Relaxed surfaces of GeSi2Co9 (Pmmn)

Miller indices refer to the conventional cell with roughly a = 3.9 Å, b = 5.6 Å, c = 11.8 Å. A slab's termination, or an adsorbate's site, needn't be the most stable one. Unless it was free, the lattice is the bulk crystal's, which may come from another functional.

A (001) slab (36 Co, 4 Ge and 8 Si atoms, net moment 49.7 μB), relaxed in RPBE:
48
Lattice="5.665 0 0 0 8.0089 0 0 0 24.0245" pbc="T T F"
Ge 4.249 3.002 6.843
Ge 4.249 7.006 6.843
Co 0.046 1 7.143
Co 2.786 1 7.143
Co 1.416 3.002 7.076
Co 0.046 5.004 7.143
Co 2.786 5.004 7.143
Co 1.416 7.007 7.076
Co 4.249 0.999 9.014
Co 4.249 5.003 9.014
Si 1.416 0.999 9.06
Co 2.84 3.002 9.069
Co 5.657 3.002 9.069
Si 1.416 5.004 9.06
Co 2.84 7.006 9.069
Co 5.657 7.006 9.069
Co 2.834 1 11.027
Co 5.663 1 11.027
Co 1.416 3.003 11.016
Si 4.249 3.003 11.034
Co 2.834 5.005 11.027
Co 5.663 5.005 11.027
Co 1.416 7.007 11.016
Si 4.249 7.007 11.034
Si 1.416 1.001 12.99
Co 4.249 1.001 13.009
Co 0.002 3.003 12.998
Co 2.831 3.003 12.998
Si 1.416 5.005 12.99
Co 4.249 5.005 13.009
Co 0.002 7.008 12.998
Co 2.831 7.008 12.998
Co 0.008 1.002 14.956
Co 2.825 1.002 14.956
Co 1.416 3.005 15.011
Si 4.249 3.004 14.965
Co 0.008 5.006 14.956
Co 2.825 5.006 14.956
Co 1.416 7.009 15.011
Si 4.249 7.009 14.965
Co 4.249 1.001 16.949
Co 2.879 3.004 16.881
Co 5.619 3.004 16.881
Co 4.249 5.006 16.949
Co 2.879 7.008 16.881
Co 5.619 7.008 16.881
Ge 1.416 1.002 17.182
Ge 1.416 5.006 17.182

A (001) slab with O added as an adsorbate (72 Co, 8 Ge, 1 O and 16 Si atoms, net moment 99.6 μB), relaxed in RPBE with the first 48 atoms held:
97
Lattice="5.665 8.0089 0 -5.665 8.0089 0 0 0 24.0245" pbc="T T F"
Ge -1.416 3.002 5.593
Ge -1.416 7.006 5.593
Ge 4.249 7.006 5.593
Ge -1.416 11.011 5.593
Co 1.416 3.002 5.826
Co -4.249 7.007 5.826
Co 1.416 7.007 5.826
Co 1.416 11.011 5.826
Co 0.046 1 5.893
Co -2.879 5.004 5.893
Co 0.046 5.004 5.893
Co 2.786 5.004 5.893
Co -2.879 9.009 5.893
Co 0.046 9.009 5.893
Co 2.786 9.009 5.893
Co 0.046 13.013 5.893
Co -0.008 3.002 7.819
Co -1.416 5.003 7.764
Si 1.416 5.004 7.81
Co -2.825 7.006 7.819
Co -0.008 7.006 7.819
Co 2.84 7.006 7.819
Si -4.249 9.008 7.81
Co -1.416 9.008 7.764
Si 1.416 9.008 7.81
Co 4.249 9.008 7.764
Co -2.825 11.01 7.819
Co -0.008 11.01 7.819
Co 2.84 11.01 7.819
Co -1.416 13.012 7.764
Si 1.416 13.013 7.81
Co -0.008 15.015 7.819
Co -0.002 1 9.777
Si -1.416 3.003 9.784
Co 1.416 3.003 9.766
Co -2.831 5.005 9.777
Co -0.002 5.005 9.777
Co 2.834 5.005 9.777
Co -4.249 7.007 9.766
Si -1.416 7.007 9.784
Co 1.416 7.007 9.766
Si 4.249 7.007 9.784
Co -2.831 9.009 9.777
Co -0.002 9.009 9.777
Co 2.834 9.009 9.777
Si -1.416 11.012 9.784
Co 1.416 11.012 9.766
Co -0.002 13.014 9.777
Si 1.413 5.002 11.743
Co -2.827 7.005 11.748
Co -0.006 7.005 11.748
Co 2.826 7.004 11.745
Co 4.249 9.004 11.736
Co -2.835 11.013 11.744
Co 0.003 11.013 11.744
Si 1.419 13.01 11.743
Co 0.006 15.013 11.745
Co 0.009 2.996 11.753
Co -1.416 4.997 11.758
Si -4.233 9.009 11.756
Co -1.416 9.011 11.762
Si 1.4 9.009 11.756
Co 2.823 11.005 11.753
Co -1.416 13.02 11.758
Co -0.01 1 13.686
Si -1.416 3.005 13.705
Co -2.838 5.001 13.705
Co 0.006 5.001 13.705
Co 2.823 4.993 13.712
Co -4.239 7.02 13.745
Si -1.416 7.014 13.731
Co 1.406 7.02 13.745
Si 4.249 6.998 13.706
Co -2.805 9.031 13.746
Co -0.027 9.031 13.746
Co 2.842 9.009 13.686
Si -1.416 11.034 13.695
Co 0.009 13.002 13.712
Co 1.425 2.994 13.774
Co 1.408 11.003 13.774
Co -0.052 2.993 15.624
Co -2.813 6.974 15.628
Co -0.019 6.974 15.628
Co 2.867 7.007 15.614
Co 2.885 11.002 15.624
Co -0.034 15.016 15.614
Co -1.416 5.005 15.703
Co 4.249 8.992 15.698
Co -2.716 11.025 15.683
Co -0.117 11.025 15.683
Co -1.416 13.098 15.712
Co -1.416 8.9 15.849
Ge 1.434 4.971 15.911
Ge -4.281 9.01 15.876
Ge 1.449 9.01 15.876
Ge 1.398 12.98 15.911
O -1.417 10.414 16.934

A (001) slab (72 Co, 8 Ge and 16 Si atoms, net moment 100.4 μB), relaxed in RPBE with the first 48 atoms held:
96
Lattice="5.665 8.0089 0 -5.665 8.0089 0 0 0 24.0245" pbc="T T F"
Ge -1.416 3.002 5.593
Ge -1.416 7.006 5.593
Ge 4.249 7.006 5.593
Ge -1.416 11.011 5.593
Co 1.416 3.002 5.826
Co -4.249 7.007 5.826
Co 1.416 7.007 5.826
Co 1.416 11.011 5.826
Co 0.046 1 5.893
Co -2.879 5.004 5.893
Co 0.046 5.004 5.893
Co 2.786 5.004 5.893
Co -2.879 9.009 5.893
Co 0.046 9.009 5.893
Co 2.786 9.009 5.893
Co 0.046 13.013 5.893
Co -0.008 3.002 7.819
Co -1.416 5.003 7.764
Si 1.416 5.004 7.81
Co -2.825 7.006 7.819
Co -0.008 7.006 7.819
Co 2.84 7.006 7.819
Si -4.249 9.008 7.81
Co -1.416 9.008 7.764
Si 1.416 9.008 7.81
Co 4.249 9.008 7.764
Co -2.825 11.01 7.819
Co -0.008 11.01 7.819
Co 2.84 11.01 7.819
Co -1.416 13.012 7.764
Si 1.416 13.013 7.81
Co -0.008 15.015 7.819
Co -0.002 1 9.777
Si -1.416 3.003 9.784
Co 1.416 3.003 9.766
Co -2.831 5.005 9.777
Co -0.002 5.005 9.777
Co 2.834 5.005 9.777
Co -4.249 7.007 9.766
Si -1.416 7.007 9.784
Co 1.416 7.007 9.766
Si 4.249 7.007 9.784
Co -2.831 9.009 9.777
Co -0.002 9.009 9.777
Co 2.834 9.009 9.777
Si -1.416 11.012 9.784
Co 1.416 11.012 9.766
Co -0.002 13.014 9.777
Co 0.002 3.002 11.749
Si 1.416 5.003 11.743
Co -2.835 7.007 11.75
Co 0.002 7.007 11.75
Co 2.828 7.007 11.749
Si -4.248 9.01 11.743
Si 1.416 9.01 11.743
Co -2.834 11.011 11.749
Co 0.002 11.011 11.749
Co 2.83 11.01 11.749
Si 1.416 13.012 11.743
Co 0.004 15.016 11.749
Co -1.416 5.002 11.757
Co -1.416 9.009 11.757
Co 4.249 9.008 11.757
Co -1.416 13.014 11.759
Co 0.007 0.999 13.706
Si -1.416 2.999 13.72
Co -2.837 5.004 13.705
Co 0.005 5.004 13.705
Co 2.825 5.004 13.705
Si -1.416 7.007 13.718
Si 4.249 7.008 13.717
Co -2.838 9.011 13.708
Co 0.005 9.011 13.708
Co 2.825 9.008 13.706
Si -1.416 11.011 13.72
Co 0.007 13.013 13.705
Co 1.415 3.002 13.764
Co -4.247 7.006 13.766
Co 1.415 7.006 13.766
Co 1.418 11.011 13.764
Co -0.047 3 15.636
Co -2.786 7.003 15.635
Co -0.047 7.003 15.635
Co 2.88 7.006 15.634
Co -2.782 11.008 15.637
Co -0.05 11.008 15.637
Co 2.879 11.009 15.636
Co -0.048 15.015 15.634
Co -1.416 5.002 15.702
Co -1.416 9.003 15.704
Co 4.249 9.007 15.701
Co -1.416 13.014 15.7
Ge 1.418 5.002 15.927
Ge -4.248 9.006 15.93
Ge 1.415 9.006 15.93
Ge 1.415 13.011 15.927
